Relaxed structures from a DFT study of a free-standing (111) film of 5 cation layers cut from polar orthorhombic (Pca21) Hf0.5Zr0.5O2; polar axis c, Hf and Zr in alternate planes, with 1 × (O added as a peroxide) on each face per 45 Å² cell

They can include metastable forms, forms that only their symmetry keeps from distorting, and reference structures, such as a clean host or a free molecule. Many lattices were held, and may come from another functional. Learned potentials proposed many of the starting structures, and made any amorphous part.

A film (10 Hf, 42 O and 10 Zr atoms), relaxed in r2SCAN+rVV10:
62
Lattice="7.1419 0 0 3.5415 6.3552 0 0 0 28.8" pbc="T T F"
O 5.409 5.14 6.991
O 1.127 0.031 7.302
O 8.692 5.76 7.522
O 3.619 2.57 7.696
O 6.9 2.552 8.045
Zr 3.52 4.799 8.204
Hf 5.221 1.283 8.441
Zr 1.855 1.76 8.448
Hf 7.096 4.644 8.545
O 3.338 0.308 9.069
O 8.994 3.756 9.125
O 5.096 4.521 9.396
O 6.596 0.123 9.505
O 4.736 2.008 10.296
O 1.586 1.524 10.426
O 7.206 4.581 10.658
Zr 3.475 0.483 11.279
Zr 5.333 3.692 11.35
Hf 8.799 3.409 11.446
O 3.337 4.508 11.413
Hf 7.16 0.26 11.509
O 6.946 2.293 12.039
O 5.411 5.791 12.09
O 5.193 0.103 12.174
O 2.944 2.09 12.486
O 8.223 4.07 13.288
O 5.123 3.51 13.403
O 7.21 0.239 13.691
Zr 7.02 2.487 14.23
O 3.372 0.156 14.288
Zr 8.907 5.719 14.335
Hf 5.217 5.394 14.387
Hf 3.574 2.29 14.483
O 5.401 1.453 15.041
O 3.347 4.304 15.019
O 1.609 2.102 15.125
O 6.499 4.109 15.456
O 4.686 6.031 16.258
O 8.703 5.544 16.376
O 3.612 2.259 16.652
Zr 1.771 1.355 17.246
O 6.935 2.164 17.207
Zr 3.445 4.502 17.226
Hf 5.221 1.084 17.375
Hf 7.095 4.317 17.443
O 8.922 3.472 17.994
O 6.907 6.316 17.967
O 5.168 4.059 18.12
O 10.13 6.175 18.4
O 4.705 1.687 19.23
O 1.63 1.236 19.289
O 7.18 4.333 19.647
O 3.286 4.175 20.07
Zr 3.498 0.139 20.211
Hf 8.728 3.059 20.15
Zr 5.243 3.428 20.311
Hf 7.049 0.039 20.372
O 6.996 2.082 20.914
O 5.261 5.563 20.941
O 8.753 6.015 21.067
O 2.943 1.895 21.403
O 4.248 2.416 21.809

A film (10 Hf, 42 O and 10 Zr atoms), relaxed in r2SCAN+rVV10:
62
Lattice="7.1419 0 0 3.5415 6.3552 0 0 0 28.8" pbc="T T F"
O 5.613 0.123 6.983
O 8.566 5.137 7.076
O 4.809 6.262 7.399
O 3.468 2.527 7.523
O 6.997 2.525 7.902
Zr 3.344 5.054 8.114
Zr 1.788 1.611 8.253
Hf 5.123 1.724 8.402
Hf 7.13 4.54 8.596
O 3.568 0.236 8.958
O 5.134 4.107 8.954
O 8.952 3.749 9.19
O 6.447 0.125 9.453
O 1.576 1.405 10.295
O 4.669 2.017 10.339
O 7.095 4.542 10.661
Zr 3.47 0.429 11.17
O 3.346 4.49 11.247
Hf 8.805 3.314 11.314
Zr 5.261 3.697 11.332
Hf 7.108 0.244 11.436
O 6.94 2.257 11.983
O 5.354 5.801 12.007
O 5.164 0.029 12.103
O 2.958 2.076 12.377
O 8.334 3.974 13.204
O 5.102 3.543 13.35
O 7.135 0.165 13.647
O 3.357 0.138 14.132
Zr 7.018 2.449 14.168
Hf 5.187 5.418 14.322
Zr 8.821 5.663 14.258
Hf 3.498 2.293 14.394
O 5.321 1.495 14.918
O 1.588 1.91 15.008
O 3.317 4.272 15.041
O 6.698 4.181 15.251
O 4.906 5.865 16.27
O 8.734 5.674 16.357
O 3.499 2.18 16.625
O 6.934 2.169 16.865
Hf 5.21 1.194 17.223
Zr 1.643 1.332 17.244
Hf 7.024 4.399 17.253
Zr 3.405 4.492 17.266
O 8.762 3.556 17.82
O 5.203 3.725 17.892
O 6.872 6.328 17.994
O 6.935 0.006 18.212
O 5.012 1.456 19.22
O 1.777 1.476 19.338
O 3.358 4.097 19.505
O 6.988 4.347 19.548
Zr 3.395 0.139 20.085
Zr 5.197 3.366 20.055
Hf 6.966 0.239 20.223
Hf 8.703 3.366 20.176
O 5.111 5.63 20.782
O 8.778 5.666 20.786
O 6.89 2.168 20.861
O 3.742 2.04 21.226
O 2.551 2.682 21.817

A film (10 Hf, 42 O and 10 Zr atoms), relaxed in r2SCAN+rVV10:
62
Lattice="7.1419 0 0 3.5415 6.3552 0 0 0 28.7" pbc="T T F"
O 5.42 5.151 7.018
O 1.139 0.042 7.327
O 8.702 5.772 7.548
O 3.629 2.58 7.72
O 6.911 2.563 8.072
Zr 3.532 4.811 8.231
Hf 5.231 1.294 8.469
Zr 1.865 1.771 8.473
Hf 7.106 4.655 8.571
O 3.348 0.319 9.097
O 9.005 3.768 9.15
O 5.105 4.53 9.423
O 6.608 0.134 9.532
O 4.746 2.019 10.325
O 1.598 1.537 10.453
O 7.217 4.592 10.684
Zr 3.485 0.495 11.305
Zr 5.345 3.703 11.38
O 3.346 4.519 11.445
Hf 7.173 0.273 11.537
Hf 8.808 3.42 11.475
O 6.957 2.305 12.068
O 5.423 5.802 12.117
O 5.204 0.113 12.201
O 2.953 2.1 12.515
O 8.226 4.082 13.318
O 5.137 3.519 13.432
O 7.224 0.255 13.719
O 3.385 0.166 14.314
Zr 7.032 2.503 14.27
Hf 5.231 5.407 14.417
Zr 8.922 5.732 14.352
Hf 3.584 2.295 14.512
O 3.356 4.317 15.027
O 5.413 1.457 15.075
O 1.622 2.121 15.162
O 6.49 4.116 15.502
O 4.687 6.05 16.284
O 8.712 5.537 16.395
O 3.629 2.281 16.679
Zr 3.453 4.503 17.21
Zr 1.786 1.368 17.302
O 6.94 2.174 17.26
Hf 5.234 1.068 17.388
Hf 7.093 4.347 17.5
O 6.905 6.342 17.992
O 8.938 3.512 18.051
O 5.151 4.076 18.168
O 10.145 6.144 18.44
O 4.719 1.691 19.222
O 1.628 1.284 19.334
O 7.137 4.332 19.677
Hf 8.693 3.123 20.197
O 3.328 4.094 20.215
Zr 5.263 3.418 20.298
Hf 7.075 0.022 20.402
Zr 3.527 0.294 20.393
O 6.933 2.072 20.947
O 5.272 5.555 20.977
O 8.79 5.891 21.064
O 2.694 1.888 21.595
O 4.16 1.992 21.682

A film (10 Hf, 42 O and 10 Zr atoms), relaxed in r2SCAN+rVV10:
62
Lattice="7.1419 0 0 3.5415 6.3552 0 0 0 28.8" pbc="T T F"
O 5.413 4.957 7.003
O 4.675 6.223 7.211
O 8.628 5.738 7.618
O 3.527 2.387 7.779
O 6.851 2.451 8.004
Zr 3.517 4.696 8.21
Hf 5.159 1.24 8.439
Zr 1.691 1.611 8.543
Hf 7.026 4.548 8.586
O 8.901 3.687 9.076
O 3.204 0.187 9.217
O 6.891 0.119 9.368
O 5.062 4.188 9.36
O 5.017 1.675 10.397
O 1.558 1.616 10.563
O 7.063 4.406 10.732
O 3.303 4.483 11.172
Hf 6.996 0.29 11.426
Zr 3.399 0.385 11.406
Zr 5.141 3.546 11.4
Hf 8.751 3.485 11.443
O 5.204 5.829 11.991
O 8.688 5.998 12.073
O 6.869 2.238 12.241
O 3.366 2.236 12.306
O 5.153 3.72 13.503
O 8.661 3.72 13.452
O 3.355 0.121 13.795
O 7.002 0.125 13.75
Zr 6.95 2.439 14.342
Zr 8.72 5.626 14.332
Hf 3.387 2.452 14.374
Hf 5.146 5.588 14.354
O 5.147 1.548 14.919
O 1.611 1.608 14.954
O 3.328 4.325 15.206
O 6.943 4.344 15.238
O 5.092 5.782 16.4
O 8.772 5.796 16.436
O 3.402 2.248 16.691
O 6.928 2.156 16.651
Hf 5.155 1.331 17.246
Zr 1.599 1.349 17.283
Zr 3.363 4.532 17.321
Hf 6.944 4.551 17.265
O 5.218 3.64 17.884
O 8.658 3.628 17.859
O 3.369 0.077 18.064
O 7.017 0.097 18.233
O 5.077 1.487 19.279
O 1.785 1.558 19.37
O 3.358 4.122 19.488
O 6.923 4.445 19.587
Zr 3.369 0.215 20.143
Zr 5.185 3.409 20.087
Hf 6.951 0.342 20.245
Hf 8.666 3.47 20.177
O 5.074 5.719 20.822
O 8.781 5.701 20.793
O 6.905 2.266 20.904
O 3.761 2.1 21.267
O 2.559 2.765 21.797
